Relaxed surfaces of Ce4Ni3Pt (Pmm2)

Miller indices refer to the conventional cell with roughly a = 3.7 Å, b = 4.3 Å, c = 10.6 Å. A slab's termination, or an adsorbate's site, needn't be the most stable one. Unless it was free, the lattice is the bulk crystal's, which may come from another functional.

A (001) slab (Ce4Ni3Pt, net moment 3.1 μB), relaxed in RPBE with the first 4 atoms held:
8
Lattice="3.7543 0 0 0 4.3496 0 0 0 23.9196" pbc="T T F"
Ce 0 0 6.556
Pt 1.877 2.175 7.215
Ni 1.877 0 9.043
Ce 0 2.175 9.611
Ce 1.877 0 12.043
Ni 0 2.175 12.669
Ni 0 0 14.206
Ce 1.877 2.175 14.917

A (001) slab with H added as an adsorbate (Ce8HNi6Pt2, net moment 4.4 μB), relaxed in RPBE with the first 8 atoms held:
17
Lattice="3.7543 4.3496 0 -3.7543 4.3496 0 0 0 23.9196" pbc="T T F"
Ce 0 0 6.556
Ce 0 4.35 6.556
Pt -1.877 2.175 7.215
Pt 1.877 2.175 7.215
Ni -1.877 4.35 9.043
Ni 1.877 4.35 9.043
Ce 0 2.175 9.611
Ce 0 6.524 9.611
Ce -1.876 4.35 12.032
Ce 1.877 4.35 12.032
Ni 0 2.116 12.722
Ni 0 6.583 12.722
Ni 0 4.35 14.176
Ni 0 0 14.35
Ce -1.877 2.174 14.929
Ce 1.877 2.175 14.929
H 3.751 4.35 15.94

A (001) slab with H added as an adsorbate (Ce8HNi6Pt2, net moment 6 μB), relaxed in RPBE with the first 8 atoms held:
17
Lattice="3.7543 4.3496 0 -3.7543 4.3496 0 0 0 23.9196" pbc="T T F"
Ce 0 0 6.556
Ce 0 4.35 6.556
Pt -1.877 2.175 7.215
Pt 1.877 2.175 7.215
Ni -1.877 4.35 9.043
Ni 1.877 4.35 9.043
Ce 0 2.175 9.611
Ce 0 6.524 9.611
Ce -1.88 4.35 12.038
Ce 1.874 4.35 12.075
Ni -0.003 2.175 12.685
Ni -0.003 6.524 12.685
Ni -3.651 4.35 14.239
Ni -0.11 4.35 14.239
H -1.882 4.35 14.511
Ce 1.874 2.31 14.97
Ce 1.874 6.389 14.97

A (001) slab with CH3 added as an adsorbate (CCe8H3Ni6Pt2, net moment 2.7 μB), relaxed in RPBE with the first 8 atoms held:
20
Lattice="3.7543 4.3496 0 -3.7543 4.3496 0 0 0 23.9196" pbc="T T F"
Ce 0 0 6.556
Ce 0 4.35 6.556
Pt -1.877 2.175 7.215
Pt 1.877 2.175 7.215
Ni -1.877 4.35 9.043
Ni 1.877 4.35 9.043
Ce 0 2.175 9.611
Ce 0 6.524 9.611
Ce -1.879 4.341 12.032
Ce 1.884 4.341 12.033
Ni 0.003 2.067 12.742
Ni 0.005 6.581 12.71
Ni 0.006 4.34 14.171
Ni -3.748 4.355 14.485
Ce -1.896 2.201 14.896
Ce -1.847 6.551 14.89
C 0.041 8.25 16.52
H -0.01 7.17 16.846
H -2.797 4.265 17.029
H 2.965 4.364 17.089

A (001) slab with CH3 added as an adsorbate (CCe8H3Ni6Pt2, net moment 5.8 μB), relaxed in RPBE with the first 8 atoms held:
20
Lattice="3.7543 4.3496 0 -3.7543 4.3496 0 0 0 23.9196" pbc="T T F"
Ce 0 0 6.556
Ce 0 4.35 6.556
Pt -1.877 2.175 7.215
Pt 1.877 2.175 7.215
Ni -1.877 4.35 9.043
Ni 1.877 4.35 9.043
Ce 0 2.175 9.611
Ce 0 6.524 9.611
Ce -1.876 4.352 12.056
Ce 1.879 4.351 12.056
Ni 0 2.176 12.617
Ni 0 6.527 12.647
Ni -0.004 4.366 14.087
Ni -0.002 8.686 14.092
Ce -1.742 2.177 15.035
Ce 1.735 2.178 15.025
C -0.097 2.178 17.128
H -0.633 1.279 17.502
H -0.659 3.067 17.492
H 0.841 2.198 17.725

A (001) slab with CH3 added as an adsorbate (CCe8H3Ni6Pt2, net moment 2.7 μB), relaxed in RPBE with the first 8 atoms held:
20
Lattice="3.7543 4.3496 0 -3.7543 4.3496 0 0 0 23.9196" pbc="T T F"
Ce 0 0 6.556
Ce 0 4.35 6.556
Pt -1.877 2.175 7.215
Pt 1.877 2.175 7.215
Ni -1.877 4.35 9.043
Ni 1.877 4.35 9.043
Ce 0 2.175 9.611
Ce 0 6.524 9.611
Ce -1.88 4.35 12.034
Ce 1.878 4.35 12.029
Ni -0.002 2.094 12.724
Ni -0.002 6.605 12.724
Ni -0.015 4.35 14.176
Ni 0 0 14.445
Ce 1.872 2.181 14.901
Ce 1.872 6.519 14.901
C 3.656 4.35 16.512
H 2.612 4.35 16.908
H 0.365 0.869 17.037
H 0.365 7.83 17.037
